Relaxed structures from a DFT study of an adlayer of Cp on Co/Si-terminated CoSi2(110)

They can include metastable forms and reference structures, such as a clean host or a free molecule. Learned potentials proposed many of the starting structures, and made any amorphous part.

A slab (C30Co30H30Si60), relaxed in rev-vdW-DF2 with the first 54 atoms held:
150
Lattice="11.3475 0 0 -3.7825 10.6985 0 0 0 25" pbc="T T F"
Co 0 0 6
Si 6.935 0.446 6
Si 9.456 1.337 6
Co 5.043 1.783 6
Si 0.63 2.229 6
Si 3.152 3.12 6
Co -1.261 3.566 6
Si 5.674 4.012 6
Si 8.195 4.904 6
Co 3.783 5.349 6
Si -0.63 5.795 6
Si 1.891 6.687 6
Co -2.522 7.132 6
Si 4.413 7.578 6
Si 6.935 8.47 6
Co 2.522 8.915 6
Si -1.891 9.361 6
Si 0.63 10.253 6
Si 1.261 0.446 7.891
Co 8.195 0.892 7.891
Si 3.783 1.337 7.891
Si 6.304 2.229 7.891
Co 1.891 2.675 7.891
Si 8.826 3.12 7.891
Si 0 4.012 7.891
Co 6.935 4.458 7.891
Si 2.522 4.904 7.891
Si 5.043 5.795 7.891
Co 0.63 6.241 7.891
Si 7.565 6.687 7.891
Si -1.261 7.578 7.891
Co 5.674 8.024 7.891
Si 1.261 8.47 7.891
Si 3.782 9.361 7.891
Co -0.63 9.807 7.891
Si 6.304 10.253 7.891
Co 0 0 9.783
Si 6.935 0.446 9.783
Si 9.456 1.337 9.783
Co 5.043 1.783 9.783
Si 0.63 2.229 9.783
Si 3.152 3.12 9.783
Co -1.261 3.566 9.783
Si 5.674 4.012 9.783
Si 8.195 4.904 9.783
Co 3.783 5.349 9.783
Si -0.63 5.795 9.783
Si 1.891 6.687 9.783
Co -2.522 7.132 9.783
Si 4.413 7.578 9.783
Si 6.935 8.47 9.783
Co 2.522 8.915 9.783
Si -1.891 9.361 9.783
Si 0.63 10.253 9.783
Si 3.777 1.333 11.629
Si 8.799 3.12 11.626
Si 0.028 4.009 11.563
Si 1.233 8.437 11.585
Si 3.853 9.369 11.576
Si 1.223 0.425 11.664
Co 8.18 0.876 11.739
Si 6.278 2.193 11.743
Co 1.942 2.706 11.679
Si 2.542 4.936 11.681
Si 5.01 5.77 11.653
Co 0.609 6.215 11.691
Si -1.252 7.563 11.69
Co 5.77 8.039 11.695
Co -0.66 9.81 11.724
Si 6.35 10.271 11.738
Co 6.896 4.449 11.771
Si 7.665 6.693 11.815
Si 0.559 2.22 13.348
Si 0.851 10.23 13.325
Si 9.519 1.409 13.422
Co -1.181 3.549 13.409
Si 1.927 6.745 13.381
Si 4.376 7.559 13.358
Co 2.593 8.879 13.383
H 2.412 1.058 13.544
Si 8.331 4.865 13.549
H 6.171 6.273 13.545
Co 4.867 1.714 13.617
Si 3.051 3.348 13.619
Si 5.533 3.887 13.56
Si -0.601 5.72 13.583
Si -1.891 9.376 13.608
Si 6.985 0.382 13.663
Si 7.004 8.592 13.651
Co -2.387 7.189 13.786
Co -0.006 0.112 13.887
Co 3.673 5.47 13.887
C 1.847 1.044 14.5
C 5.575 6.373 14.474
C 2.472 2.294 15.143
C 5.96 5.011 15.086
C 6.386 7.478 15.143
C -1.248 10.502 15.065
C 3.97 0.358 15.162
C 7.46 5.236 15.257
C -0.718 6.696 15.284
H -1.633 7.468 15.251
H 0.618 8.537 15.344
C 3.88 1.815 15.386
C 7.684 6.745 15.389
C 7.1 0.849 15.585
H 6.109 1.343 15.614
H 8.204 2.826 15.767
H 1.953 5.308 15.792
C 0.303 7.628 15.842
H 0.881 10.547 15.842
H 6.001 10.468 15.831
H 3.336 7.648 15.942
H 1.932 2.751 15.975
H 5.448 4.731 16.015
H 5.918 7.974 16.003
H -1.591 10.143 16.049
C 7.058 10.685 16.025
H -0.514 2.26 16.116
H 7.875 4.673 16.101
C 3.007 5.412 16.07
C 7.989 1.862 16.214
H 4.47 2.303 16.169
H -1.51 4.803 16.294
H 8.21 7.031 16.307
C -0.896 5.694 16.374
H 2.762 9.494 16.434
C 3.511 6.726 16.49
C -0.183 1.323 16.564
C 3.305 10.426 16.57
H 7.591 8.688 16.988
C 7.688 9.766 16.987
C 3.459 4.51 17.141
C 0.625 7.237 17.113
H 3.159 3.477 17.276
C 8.363 1.417 17.448
C -0.085 6.022 17.423
C 4.256 6.601 17.634
C 7.823 0.089 17.658
C 0.596 1.198 17.682
H 1.32 7.741 17.781
C -3.015 10.488 17.96
C 4.198 5.22 18.055
H 4.791 7.401 18.146
H 8.976 1.958 18.166
H 1.008 2.016 18.275
H 0.034 5.444 18.339
H 4.199 10.185 18.552
H -2.478 10.071 18.812
H 4.638 4.817 18.968

A slab (C30Co30H30Si60), relaxed in rev-vdW-DF2 with the first 54 atoms held:
150
Lattice="11.3475 0 0 -3.7825 10.6985 0 0 0 25" pbc="T T F"
Co 0 0 6
Si 6.935 0.446 6
Si 9.456 1.337 6
Co 5.043 1.783 6
Si 0.63 2.229 6
Si 3.152 3.12 6
Co -1.261 3.566 6
Si 5.674 4.012 6
Si 8.195 4.904 6
Co 3.783 5.349 6
Si -0.63 5.795 6
Si 1.891 6.687 6
Co -2.522 7.132 6
Si 4.413 7.578 6
Si 6.935 8.47 6
Co 2.522 8.915 6
Si -1.891 9.361 6
Si 0.63 10.253 6
Si 1.261 0.446 7.891
Co 8.195 0.892 7.891
Si 3.783 1.337 7.891
Si 6.304 2.229 7.891
Co 1.891 2.675 7.891
Si 8.826 3.12 7.891
Si 0 4.012 7.891
Co 6.935 4.458 7.891
Si 2.522 4.904 7.891
Si 5.043 5.795 7.891
Co 0.63 6.241 7.891
Si 7.565 6.687 7.891
Si -1.261 7.578 7.891
Co 5.674 8.024 7.891
Si 1.261 8.47 7.891
Si 3.782 9.361 7.891
Co -0.63 9.807 7.891
Si 6.304 10.253 7.891
Co 0 0 9.783
Si 6.935 0.446 9.783
Si 9.456 1.337 9.783
Co 5.043 1.783 9.783
Si 0.63 2.229 9.783
Si 3.152 3.12 9.783
Co -1.261 3.566 9.783
Si 5.674 4.012 9.783
Si 8.195 4.904 9.783
Co 3.783 5.349 9.783
Si -0.63 5.795 9.783
Si 1.891 6.687 9.783
Co -2.522 7.132 9.783
Si 4.413 7.578 9.783
Si 6.935 8.47 9.783
Co 2.522 8.915 9.783
Si -1.891 9.361 9.783
Si 0.63 10.253 9.783
Si 1.229 0.425 11.638
Si 3.758 1.275 11.626
Si 6.345 2.273 11.625
Si 8.825 3.128 11.628
Si 0.015 4.006 11.61
Si 1.223 8.466 11.62
Si 3.828 9.384 11.585
Co 1.958 2.708 11.679
Co 6.95 4.517 11.744
Si 2.55 4.924 11.703
Si 5.009 5.766 11.658
Co 0.608 6.217 11.735
Si 7.628 6.72 11.744
Co 5.732 8.038 11.674
Co -0.696 9.743 11.748
Si 6.314 10.264 11.669
Co 8.158 0.882 11.759
Si -1.281 7.512 11.752
Si 9.577 1.387 13.318
Si 4.338 7.548 13.34
Co 4.976 1.885 13.399
Si 0.61 2.225 13.359
Si 8.379 4.843 13.435
Si 1.964 6.741 13.39
Co 2.6 8.9 13.384
H 2.42 0.886 13.523
Co -1.18 3.511 13.534
Si 0.794 10.299 13.451
Si 3.143 3.293 13.622
Si 5.664 3.988 13.583
Si -0.563 5.674 13.632
H 6.166 6.44 13.559
Si 6.952 8.611 13.582
Si -2.01 9.244 13.587
Co -0.018 0.092 13.687
Si 6.837 0.483 13.717
Co 3.707 5.442 13.925
Co 8.799 7.022 13.89
C 1.832 0.958 14.456
C 5.591 6.486 14.506
C 2.616 2.118 15.084
C 6.156 5.18 15.066
H 0.694 8.4 15.13
C -1.466 10.337 15.091
C 3.983 1.47 15.198
C 7.628 5.618 15.239
C 6.299 7.678 15.173
C 0.022 10.641 15.207
C 9.878 0.981 15.28
H -1.574 7.338 15.286
H 8.879 0.544 15.39
C -0.662 6.599 15.362
C 7.627 7.085 15.527
C 10.076 2.432 15.605
H 9.208 3.095 15.637
C 6.896 0.556 15.747
H 5.831 0.288 15.777
H 2.072 5.028 15.833
C 0.38 7.582 15.767
C 10.88 0.255 16.042
H 4.624 1.895 15.978
H 2.19 2.564 15.987
H 5.75 4.842 16.032
H 8.2 5.028 15.962
H 5.756 8.203 15.968
H -1.938 10.045 16.039
H 6.691 2.795 16.126
C 3.13 5.218 16.056
H 3.168 7.466 16.05
H 0.485 10.136 16.065
H 7.053 9.887 16.245
H 8.135 7.443 16.431
H 3.801 9.188 16.418
C 7.064 1.837 16.484
C 3.496 6.555 16.538
C -0.226 2.482 16.563
C -0.827 5.764 16.582
C 3.758 10.249 16.64
H -1.466 4.894 16.666
C 0.217 1.19 16.847
H 0.164 3.392 17.016
C 3.75 4.315 17.043
H 3.638 3.238 17.09
C 0.725 7.373 17.072
H 0.986 0.941 17.579
C -0.006 6.232 17.566
C 4.299 6.457 17.644
C 7.686 1.591 17.672
H 1.433 7.963 17.652
C 7.97 0.174 17.775
C 4.436 5.057 17.972
H 4.749 7.285 18.193
H 7.932 2.333 18.432
H 0.101 5.806 18.563
H 4.666 10.391 18.629
H 4.982 4.656 18.827
